Relaxed surfaces of VNi4Ge (C2/m)

Miller indices refer to the conventional cell with roughly a = 4.3 Å, b = 7.7 Å, c = 4.3 Å, beta = 105.4°. A slab's termination, or an adsorbate's site, needn't be the most stable one. Unless it was free, the lattice is the bulk crystal's, which may come from another functional.

A (13-1) slab (8 Ge, 32 Ni and 8 V atoms), relaxed in r2SCAN:
48
Lattice="5.2393 0 0 -2.62 12.6402 0 0 0 20.702" pbc="T T F"
Ge 3.929 1.683 7.246
Ge -0.001 8.003 7.246
Ni -0.017 3.782 7.306
Ni 2.592 3.801 7.335
Ni 1.305 5.873 7.317
Ni 3.932 5.919 7.295
Ni -1.338 10.121 7.335
Ni 1.293 10.102 7.306
Ni 0.003 12.239 7.295
Ni 2.614 12.193 7.317
V 1.305 1.734 7.392
V 2.615 8.054 7.392
Ni 0.004 1.09 9.326
Ni 2.617 1.101 9.342
V -0.007 5.306 9.304
Ge 2.623 5.318 9.339
Ni -1.313 7.421 9.342
Ni 1.313 7.41 9.326
Ge -1.307 11.638 9.339
V 1.303 11.626 9.304
Ni 1.311 3.214 9.353
Ni 3.927 3.21 9.356
Ni -0.003 9.53 9.356
Ni 2.62 9.534 9.353
Ni 1.309 4.74 11.349
Ni 3.932 4.744 11.346
Ni 0.002 11.064 11.346
Ni 2.618 11.06 11.349
Ni 1.306 0.544 11.376
Ni 3.932 0.533 11.36
Ge -0.004 2.636 11.363
V 2.626 2.648 11.398
Ni 0.003 6.853 11.36
Ni 2.616 6.864 11.376
V -1.304 8.968 11.398
Ge 1.306 8.956 11.363
V 1.314 6.22 13.31
V 2.624 12.54 13.31
Ni 3.926 2.036 13.407
Ni 1.315 2.082 13.385
Ni 0.027 4.153 13.367
Ni 2.636 4.172 13.396
Ni -0.004 8.356 13.407
Ni 2.624 8.402 13.385
Ni -1.294 10.492 13.396
Ni 1.337 10.473 13.367
Ge 3.93 6.271 13.456
Ge 0 12.591 13.456

A (13-1) slab with S added as an adsorbate (8 Ge, 32 Ni, 1 S and 8 V atoms, net moment 0.9 μB), relaxed in r2SCAN with the first 24 atoms held:
49
Lattice="5.2393 0 0 2.6193 12.6402 0 0 0 20.702" pbc="T T F"
Ge 3.929 1.683 5.996
Ni 3.932 5.919 6.045
Ge 5.239 8.003 5.996
Ni 5.242 12.239 6.045
V 1.305 1.734 6.142
Ni 2.592 3.801 6.085
Ni 5.223 3.782 6.056
Ni 1.305 5.873 6.067
V 2.615 8.054 6.142
Ni 3.902 10.121 6.085
Ni 6.532 10.102 6.056
Ni 2.614 12.193 6.067
Ni 2.617 1.101 8.092
Ni 5.243 1.09 8.076
Ni 1.311 3.214 8.103
Ni 3.927 3.21 8.106
Ge 2.623 5.318 8.089
V 5.233 5.306 8.054
Ni 3.926 7.421 8.092
Ni 6.552 7.41 8.076
Ni 2.62 9.534 8.103
Ni 5.236 9.53 8.106
Ge 3.933 11.638 8.089
V 6.542 11.626 8.054
Ni 1.282 0.573 10.147
Ni 3.957 0.556 10.128
V 2.625 2.662 10.147
Ge 5.235 2.655 10.12
Ni 1.302 4.751 10.102
Ni 3.945 4.758 10.1
Ni 2.619 6.873 10.124
Ni 5.246 6.869 10.112
V 3.931 8.98 10.146
Ge 6.544 8.969 10.109
Ni 2.624 11.061 10.091
Ni 5.245 11.077 10.08
V 1.32 6.253 12.047
Ni 2.635 4.233 12.136
Ni 2.628 8.424 12.13
Ni 3.951 10.509 12.149
Ni 6.595 10.502 12.125
Ge 5.25 12.567 12.082
Ni 1.308 2.101 12.156
Ni 3.916 2.06 12.169
Ni 5.286 4.222 12.161
Ge 3.936 6.311 12.215
Ni 5.249 8.384 12.151
V 2.637 12.572 12.183
S 5.241 1.446 13.825

A (13-1) slab with S added as an adsorbate (8 Ge, 32 Ni, 1 S and 8 V atoms, net moment 1.4 μB), relaxed in r2SCAN with the first 24 atoms held:
49
Lattice="5.2393 0 0 2.6193 12.6402 0 0 0 20.702" pbc="T T F"
Ge 3.929 1.683 5.996
Ni 3.932 5.919 6.045
Ge 5.239 8.003 5.996
Ni 5.242 12.239 6.045
V 1.305 1.734 6.142
Ni 2.592 3.801 6.085
Ni 5.223 3.782 6.056
Ni 1.305 5.873 6.067
V 2.615 8.054 6.142
Ni 3.902 10.121 6.085
Ni 6.532 10.102 6.056
Ni 2.614 12.193 6.067
Ni 2.617 1.101 8.092
Ni 5.243 1.09 8.076
Ni 1.311 3.214 8.103
Ni 3.927 3.21 8.106
Ge 2.623 5.318 8.089
V 5.233 5.306 8.054
Ni 3.926 7.421 8.092
Ni 6.552 7.41 8.076
Ni 2.62 9.534 8.103
Ni 5.236 9.53 8.106
Ge 3.933 11.638 8.089
V 6.542 11.626 8.054
Ni 3.932 0.534 10.106
V 2.638 2.645 10.127
Ge 5.241 2.638 10.12
Ni 1.304 4.736 10.121
Ni 3.921 4.743 10.104
Ni 2.598 6.872 10.125
Ni 5.246 6.86 10.109
V 3.932 8.961 10.141
Ge 6.544 8.962 10.104
Ni 2.623 11.07 10.097
Ni 5.24 11.068 10.093
Ni 1.311 0.572 10.158
V 1.302 6.247 12.13
Ni 2.622 8.419 12.132
Ni 3.939 10.491 12.145
Ni 6.592 10.476 12.112
V 2.624 12.532 12.058
Ni 1.326 2.019 12.212
Ni 3.917 1.968 12.156
Ni 2.689 4.169 12.169
Ni 5.132 4.165 12.15
Ge 3.919 6.315 12.152
Ni 5.241 8.382 12.153
Ge 5.245 12.549 12.206
S 1.284 3.625 13.665

A (13-1) slab with S added as an adsorbate (8 Ge, 32 Ni, 1 S and 8 V atoms, net moment 1 μB), relaxed in r2SCAN with the first 24 atoms held:
49
Lattice="5.2393 0 0 2.6193 12.6402 0 0 0 20.702" pbc="T T F"
Ge 3.929 1.683 5.996
Ni 3.932 5.919 6.045
Ge 5.239 8.003 5.996
Ni 5.242 12.239 6.045
V 1.305 1.734 6.142
Ni 2.592 3.801 6.085
Ni 5.223 3.782 6.056
Ni 1.305 5.873 6.067
V 2.615 8.054 6.142
Ni 3.902 10.121 6.085
Ni 6.532 10.102 6.056
Ni 2.614 12.193 6.067
Ni 2.617 1.101 8.092
Ni 5.243 1.09 8.076
Ni 1.311 3.214 8.103
Ni 3.927 3.21 8.106
Ge 2.623 5.318 8.089
V 5.233 5.306 8.054
Ni 3.926 7.421 8.092
Ni 6.552 7.41 8.076
Ni 2.62 9.534 8.103
Ni 5.236 9.53 8.106
Ge 3.933 11.638 8.089
V 6.542 11.626 8.054
Ni 1.305 0.547 10.119
Ni 3.927 0.537 10.108
Ge 5.235 2.642 10.106
V 2.627 2.651 10.137
Ni 1.312 4.761 10.097
Ni 3.937 4.76 10.086
Ni 2.622 6.893 10.146
Ni 5.237 6.877 10.135
Ge 6.55 8.966 10.121
Ni 2.618 11.063 10.114
Ni 5.255 11.069 10.115
V 3.943 8.98 10.154
V 1.314 6.182 12.049
V 2.622 12.578 12.049
Ni 1.313 2.093 12.125
Ni 2.64 4.18 12.138
Ni 5.268 4.155 12.108
Ni 3.945 10.509 12.147
Ni 3.92 2.052 12.151
Ge 3.935 6.257 12.206
Ni 2.585 8.324 12.202
Ni 5.271 8.29 12.213
Ni 6.572 10.547 12.186
Ge 5.226 12.626 12.204
S 6.536 9.096 13.765
